Relaxed structures from a DFT study of an N vacancy near the interface of SiO2 on Si3N4

They can include metastable forms and reference structures, such as a clean host or a free molecule. Learned potentials proposed many of the starting structures, and made any amorphous part.

A periodic cell (H22N161O150Si194, charge -4, net moment 1 μB), relaxed in HSE06:
527
Lattice="11.3 11.3 0 -11.3 11.3 0 0.0291 0.0511 25.4063" pbc="T T T"
O -5.005 10.115 0.111
O 6.316 10.164 0.117
Si -4.424 8.603 0.231
Si 6.849 8.632 0.232
N 1.762 6.454 0.304
Si -8.077 9.691 0.302
Si 3.205 9.756 0.282
O -0.837 10.601 0.311
O 10.486 10.578 0.324
O -2.28 17.189 0.347
O -2.31 5.937 0.355
N -0.588 7.872 0.408
N 1.772 17.754 0.355
N -0.596 19.16 0.441
Si -1.683 2.247 0.689
Si -1.662 13.551 0.709
O 4.998 5.933 0.754
N -7.109 8.327 0.804
N 4.194 8.398 0.767
N 1.658 9.329 0.816
O 5.009 17.186 0.776
O -0.226 2.931 0.883
O -0.21 14.258 0.925
N 1.678 20.548 0.872
Si 1.153 2.029 1.048
N -7.514 11.107 1.054
N 3.781 11.17 1.059
Si 1.15 13.325 1.073
Si -5.196 16.099 1.071
Si 6.152 16.075 1.092
N -3.004 3.1 1.302
Si -5.779 10.902 1.258
Si 5.505 10.921 1.263
N -2.992 14.402 1.288
Si 3.482 15.13 1.345
Si 3.438 3.875 1.392
Si -1.272 6.62 1.419
Si -1.313 17.908 1.431
N -5.026 12.34 1.56
N 6.269 12.346 1.611
O 2.543 2.549 1.662
O 2.555 13.843 1.686
N -6.229 14.819 1.69
N 5.092 14.808 1.73
N -4.659 7.933 1.806
N 6.622 7.967 1.803
N -2.036 12.177 1.83
N 9.253 12.166 1.813
Si -0.681 11.118 1.882
Si 10.621 11.137 1.886
N -0.114 5.488 1.973
Si 1.512 6.173 1.97
N -0.113 16.804 2.023
Si 1.507 17.422 1.984
Si -3.531 12.9 2.062
Si 7.772 12.9 2.084
N 0.671 0.886 2.191
N 0.66 12.193 2.215
N 2.704 16.257 2.347
N 2.687 5.014 2.378
N -4.177 5.273 2.435
Si -6.248 8.39 2.359
Si 5.023 8.418 2.356
N -4.196 16.581 2.401
Si 1.317 9.142 2.551
Si 1.307 20.491 2.579
Si 5.519 13.446 2.733
Si -5.801 13.457 2.674
Si -3.247 3.888 2.83
N -0.306 9.771 2.834
N -6.075 10.028 2.76
N 5.206 10.069 2.762
Si -7.532 10.982 2.85
Si -3.286 15.193 2.802
N -0.313 21.071 2.843
N -2.139 7.123 2.9
N 1.518 7.54 2.924
Si 3.75 11.019 2.866
N -2.177 18.402 2.895
Si -3.876 6.914 2.957
H -1.01 9.057 2.972
Si -3.949 18.222 2.961
H -1.026 20.36 2.956
N 1.469 18.837 3.076
N -4.246 13.836 3.385
N 7.074 13.839 3.42
Si -0.303 4.645 3.47
H 3.386 7.329 3.527
N -8.897 10.159 3.507
N 2.379 10.191 3.471
N -6.979 12.5 3.529
Si -0.348 15.917 3.485
H 3.608 18.203 3.466
N 4.391 7.478 3.616
N 4.303 12.565 3.63
N 0.888 3.448 3.736
N -1.8 3.829 3.748
N -6.887 7.471 3.672
N 0.85 14.716 3.746
Si 0.712 1.734 3.808
Si 0.692 12.974 3.842
N -1.839 15.147 3.752
Si 2.382 4.361 3.93
Si 2.354 15.523 3.858
H -1.549 1.924 4.136
H -1.583 13.187 4.139
N -0.832 1.273 4.422
Si -1.587 6.729 4.544
N 6.757 7.369 4.547
N -0.853 12.573 4.461
Si -1.684 18.021 4.545
N -0.132 5.954 4.633
N -4.474 7.377 4.565
N -7.72 14.813 4.718
N 2.389 16.955 4.732
N -0.163 17.313 4.652
Si 1.33 18.219 4.728
N -9.335 12.445 4.833
N 1.949 12.413 4.891
Si -7.769 13.177 4.936
N 2.388 5.609 5.027
N 3.406 14.809 5
N -2.85 5.564 5.109
Si -6.052 7.199 5.149
Si -9.382 10.741 5.096
Si 1.892 10.659 5.077
Si 3.505 13.136 5.111
N -2.892 16.862 5.113
Si 5.12 7.226 5.168
H 7.441 13.787 5.207
Si 1.355 6.944 5.267
H -3.928 13.746 5.257
Si -2.23 4.043 5.469
Si -2.325 15.321 5.476
N 0.312 10.415 5.678
N 0.348 21.724 5.663
N -2.036 7.799 5.848
Si -1.03 11.604 5.804
Si 10.292 11.612 5.769
N -2.084 19.099 5.823
Si -3.498 6.858 5.907
Si -3.591 18.162 5.895
N 4.925 5.683 6.008
N -3.264 13.997 5.992
N 8.083 14.035 5.966
Si 3.303 16.283 5.952
N 4.863 16.956 6
Si 3.446 4.745 6.158
N 3.041 10.101 6.231
N 1.874 19.011 6.197
N -8.201 10.19 6.259
N -2.402 10.701 6.316
N 8.93 10.68 6.275
H -0.386 4.965 6.386
H 5.525 10.694 6.435
H -0.503 16.324 6.359
N -6.231 8.271 6.533
H -5.744 10.67 6.532
N -7.12 12.868 6.506
N 5.215 8.345 6.593
Si 3.452 8.36 6.57
N -1.148 15.599 6.646
N -1.096 4.301 6.683
N 4.15 12.811 6.689
Si -7.93 8.565 6.782
Si -2.003 9.1 6.914
Si -2.013 20.377 6.901
Si 4.226 11.077 6.972
Si -7.003 11.239 7.011
N -0.57 0.852 7.308
N -0.552 12.143 7.33
N -4.303 6.555 7.376
Si 0.378 10.625 7.381
N 2.289 16.482 7.372
Si -5.485 16.604 7.426
Si 5.793 16.568 7.411
N -4.239 17.87 7.434
Si 0.362 21.946 7.368
Si 7.48 13.793 7.546
Si -6.928 14.342 7.499
N 2.291 5.104 7.556
Si -3.881 13.804 7.609
N 6.058 14.839 7.634
Si 1.68 6.689 7.692
N -5.212 14.877 7.704
Si 1.849 18.111 7.728
Si -4.97 8.14 7.835
N -3.605 9.16 7.755
N 7.753 9.17 7.811
Si -3.37 10.913 7.8
Si 7.999 10.899 7.755
Si 6.367 8.145 7.87
N 6.804 12.172 7.911
N -0.522 20.583 7.938
N -0.504 9.263 7.966
N -4.528 12.214 8.028
Si 4.673 13.831 8.063
N 3.065 7.676 8.176
N -9.689 11.505 8.161
N 1.639 11.502 8.162
Si -1.048 15.087 8.233
N 0.61 3.123 8.343
Si -1.002 3.78 8.271
N 0.593 14.459 8.26
N 3.178 19.015 8.311
Si 0.51 1.475 8.44
Si 0.544 12.79 8.412
N -2.373 2.724 8.512
N -2.359 14.015 8.515
Si 1.96 15.365 8.618
N 4.208 10.854 8.713
N -7.108 11.045 8.747
Si 2.033 3.973 8.755
N 4.916 5.592 8.841
N 4.9 16.844 8.829
N 3.272 14.394 8.874
N 0.616 18.269 8.941
N -7.923 14.249 8.959
N 0.596 6.932 9.093
N -2.38 11.149 9.187
N 8.869 11.19 9.203
Si 5.66 11.671 9.216
Si 4.199 7.043 9.345
Si 0.266 8.579 9.333
Si 0.268 19.928 9.29
N -5.684 8.14 9.447
Si 2.605 10.955 9.441
Si -5.676 11.835 9.426
Si 4.302 18.321 9.417
N 5.556 8.171 9.452
Si -8.714 11.05 9.472
N -1.062 4.8 9.645
Si -1.877 12.754 9.571
Si 9.385 12.786 9.605
N -1.061 16.17 9.57
H -6.042 16.33 9.607
H 5.259 16.273 9.582
N 5.102 13.165 9.697
N 1.711 9.548 9.905
N 1.708 20.873 9.879
N -0.255 1.241 9.992
H -1.982 5.012 9.995
N -0.192 12.585 9.977
H -1.941 16.215 10.06
N -4.774 10.59 10.233
N 1.712 16.131 10.157
Si 0.258 17.053 10.181
N 1.673 4.718 10.289
Si 0.262 5.692 10.263
N 6.45 10.661 10.307
Si 3.572 13.595 10.399
N -6.08 12.97 10.512
Si -7.607 13.552 10.531
Si -3.233 11.162 10.658
Si 8.033 11.194 10.675
N -8.958 12.324 10.719
N 2.422 12.298 10.681
Si -5.409 9.145 10.812
Si 5.837 9.14 10.819
N -0.392 8.714 10.928
N -0.386 19.986 10.878
N 3.786 6.518 10.993
H -2.475 7.05 11.034
N -2.836 12.858 10.971
N 8.409 12.892 11.001
N 3.863 17.799 11.017
H -2.496 18.346 11.036
Si 2.931 16.328 11.334
Si 0.654 0.874 11.367
Si 2.906 5.02 11.409
Si 0.668 12.171 11.367
Si 1.172 9.231 11.49
Si 1.173 20.531 11.461
N 3.675 14.783 11.703
Si -1.315 18.847 11.749
Si -1.304 7.545 11.774
N -7.676 14.803 11.809
N -0.121 17.561 11.827
N -0.137 6.251 11.896
O -4.266 8.723 11.938
O 7.022 8.751 11.916
N -6.817 9.177 11.893
N 4.456 9.183 11.918
N -2.589 10.747 12.235
N 8.694 10.763 12.232
Si 3.741 7.639 12.287
Si -7.529 7.652 12.291
N -10.398 10.671 12.296
N 0.952 10.702 12.296
N 2.047 19.33 12.405
N 2.029 8.056 12.46
Si -2.217 12.46 12.476
Si 9.078 12.475 12.494
N -0.526 1.602 12.611
N -0.513 12.899 12.597
O 2.241 16.726 12.767
O 2.257 5.484 12.852
O -5.66 16.033 12.948
O 5.613 16.04 12.932
Si 1.163 17.927 12.915
Si 1.145 6.646 12.967
Si -3.867 9.937 12.983
Si 7.421 9.944 12.979
N -5.205 11.063 13.041
N 6.077 11.07 13.041
Si 4.528 14.84 13.239
N -1.687 8.175 13.324
Si 4.602 10.242 13.306
Si -6.686 10.253 13.281
Si -6.763 14.842 13.273
N -1.672 19.479 13.306
H -1.179 9.039 13.475
O -8.045 11.107 13.515
O 3.267 11.134 13.549
H -1.14 20.327 13.466
O 5.41 13.553 13.605
N -6.635 7.056 13.738
N 4.677 7.061 13.733
O -3.249 12.937 13.665
O 8.041 12.935 13.691
O -5.888 13.569 13.708
Si -9.609 10.751 13.787
Si 1.702 10.764 13.81
Si -5.287 5.969 13.903
O -3.833 6.742 13.906
Si -4.784 12.454 13.945
Si -5.273 17.273 13.896
O -3.821 18.06 13.883
Si 6.507 12.448 13.955
Si 0.122 1.896 14.133
Si 0.112 13.195 14.124
O 1.184 3.102 14.218
O 1.177 14.402 14.199
O 0.808 6.915 14.548
Si -2.883 7.948 14.511
O 0.842 18.184 14.502
Si -2.875 19.258 14.497
N -3.728 9.437 14.641
N 7.572 9.449 14.635
O -10.356 11.888 14.628
O 0.936 11.898 14.639
O 3.596 15.042 14.607
O 3.612 3.768 14.661
O 1.5 9.471 14.729
O 1.495 20.744 14.694
N -6.45 9.553 14.879
N 4.85 9.55 14.896
O -1.033 2.172 15.215
Si -6.778 7.929 15.219
Si 4.523 7.919 15.217
O -1.04 13.48 15.203
O -5.111 5.166 15.317
O -5.073 16.489 15.318
Si 2.255 3.31 15.426
Si 2.243 14.602 15.409
Si 1.533 19.327 15.438
Si 1.532 8.044 15.461
O -4.876 11.827 15.467
O 6.39 11.836 15.473
Si -5.009 10.195 15.6
Si 6.288 10.194 15.611
O 3.054 7.64 15.809
O 3.053 18.937 15.809
O -2.182 19.071 15.949
O -2.19 7.761 15.962
O -5.681 7.401 16.326
O 5.622 7.412 16.332
O -8.876 13.191 16.262
O 2.428 13.196 16.255
O 1.528 4.372 16.478
O 1.527 15.674 16.455
Si -4.977 5.978 16.7
Si -4.968 17.29 16.703
Si -1.042 1.988 16.805
O -0.815 5.779 16.842
Si -1.051 13.296 16.794
O -0.805 17.099 16.832
O 0.843 8.238 16.904
O 0.836 19.529 16.878
Si -2.008 6.79 17.231
O -5.141 9.96 17.221
O 6.175 9.97 17.231
O -2.536 12.844 17.163
O 8.768 12.843 17.175
Si -2.003 18.106 17.225
O 0.095 0.957 17.283
O -3.489 6.107 17.335
O 0.095 12.279 17.28
O -3.481 17.428 17.344
Si 0.21 4.666 17.41
Si -9.598 12.196 17.368
Si 1.7 12.206 17.369
Si 0.208 15.972 17.392
O -9.323 10.572 17.485
O 1.971 10.586 17.5
O -0.724 14.674 17.532
O -0.709 3.357 17.557
O -5.82 16.43 17.732
O 5.476 16.424 17.74
Si 1.229 9.256 18.11
Si 1.229 20.546 18.089
O -6.608 14.093 18.365
O 4.702 14.088 18.382
Si -3.321 13.084 18.54
Si -5.452 10.762 18.594
Si 5.854 10.769 18.605
Si 7.989 13.087 18.554
O -4.019 14.545 18.578
O 7.292 14.55 18.591
O -1.635 18.822 18.648
O -1.642 7.509 18.651
O -0.202 9.696 18.738
O -6.903 11.461 18.746
O -4.452 11.992 18.699
O 6.848 12.005 18.712
O -9.023 12.855 18.737
O 2.281 12.872 18.732
Si -5.491 15.212 18.72
Si 5.817 15.21 18.731
O -0.192 20.994 18.731
O 4.398 11.461 18.755
O 0.584 5.102 18.905
O 0.592 16.389 18.89
Si -7.457 12.939 19.122
Si 3.844 12.937 19.132
O 2.107 8.409 19.205
O 2.1 19.691 19.188
Si -1.319 8.838 19.541
Si -1.314 20.149 19.54
O -2.252 12.798 19.706
O 9.058 12.796 19.72
O -2.738 9.569 19.765
O 8.573 9.588 19.765
O -5.257 9.832 19.915
O 6.052 9.839 19.923
O 3.841 6.557 20.209
O -5.549 15.925 20.159
O 5.75 15.922 20.17
O 3.829 17.846 20.199
Si 0.752 4.966 20.504
Si 2.515 7.471 20.487
Si 0.737 16.254 20.49
Si 2.501 18.755 20.471
O 1.865 3.811 20.702
O -7.355 13.405 20.661
O 3.93 13.399 20.675
O 1.849 15.101 20.707
Si -3.928 9.829 20.848
O 1.324 6.438 20.921
Si 7.383 9.838 20.853
O 1.308 17.726 20.91
O -0.7 8.73 21.045
O -0.698 20.04 21.046
Si 4.85 5.607 21.076
Si 4.839 16.904 21.074
Si -2.325 12.275 21.236
O -0.629 4.534 21.29
Si 8.982 12.286 21.254
O -0.643 15.822 21.273
Si 3.147 3.232 21.502
O -3.63 11.312 21.484
O 7.676 11.321 21.495
Si 3.132 14.531 21.508
O -1.055 11.345 21.576
O 10.246 11.348 21.61
O 2.888 8.456 21.719
O 2.867 19.727 21.718
O 4.018 4.523 21.948
O 3.999 15.827 21.948
O -2.322 2.403 22.038
O -5.515 6.534 21.96
O 5.813 6.531 21.952
O -4.037 8.692 21.993
O 7.285 8.697 21.99
O -2.328 13.687 22.029
Si -0.454 9.945 22.129
Si -0.461 21.242 22.145
O 1.124 10.256 22.323
O 1.12 21.533 22.36
Si -1.238 3.546 22.473
Si -1.256 14.837 22.459
O -8.634 13.73 22.788
O 2.653 13.752 22.809
Si -4.49 7.385 22.872
Si 6.814 7.398 22.876
O 0.002 2.669 22.987
Si 2.188 9.21 22.964
O -0.008 13.978 22.991
Si 2.178 20.471 22.971
O -3.218 6.456 23.252
O -3.211 17.776 23.271
O -1.167 9.475 23.484
O -1.165 20.749 23.5
Si 1.429 2.928 23.677
O -1.956 4.333 23.689
O 1.487 4.599 23.689
Si 1.407 14.233 23.693
O -1.981 15.627 23.666
O 1.455 15.911 23.738
O 1.27 8.165 23.784
O 1.26 19.421 23.797
O 3.674 6.53 23.982
O 3.229 9.86 24.024
O 3.666 17.821 24.014
O -8.08 9.785 24.051
Si -2.96 5.364 24.445
N -5.192 7.76 24.38
N 6.098 7.796 24.366
Si -2.976 16.654 24.438
Si 2.527 5.503 24.581
Si 2.527 16.792 24.601
H -1.754 13.128 24.737
H 9.481 13.124 24.722
O 1.516 1.87 24.892
O 1.507 13.184 24.915
O -4.367 4.747 25.014
O -4.384 16.056 25.004
Si -6.589 7.134 25.135
Si 4.685 7.176 25.115
Si -1.338 9.265 25.082
Si -1.354 20.558 25.098
O 3.309 4.247 25.229
O 3.333 15.521 25.198
O -2.868 8.88 25.29
O 8.424 8.87 25.311
Si 1.083 7.998 25.393
Si 1.057 19.276 25.396
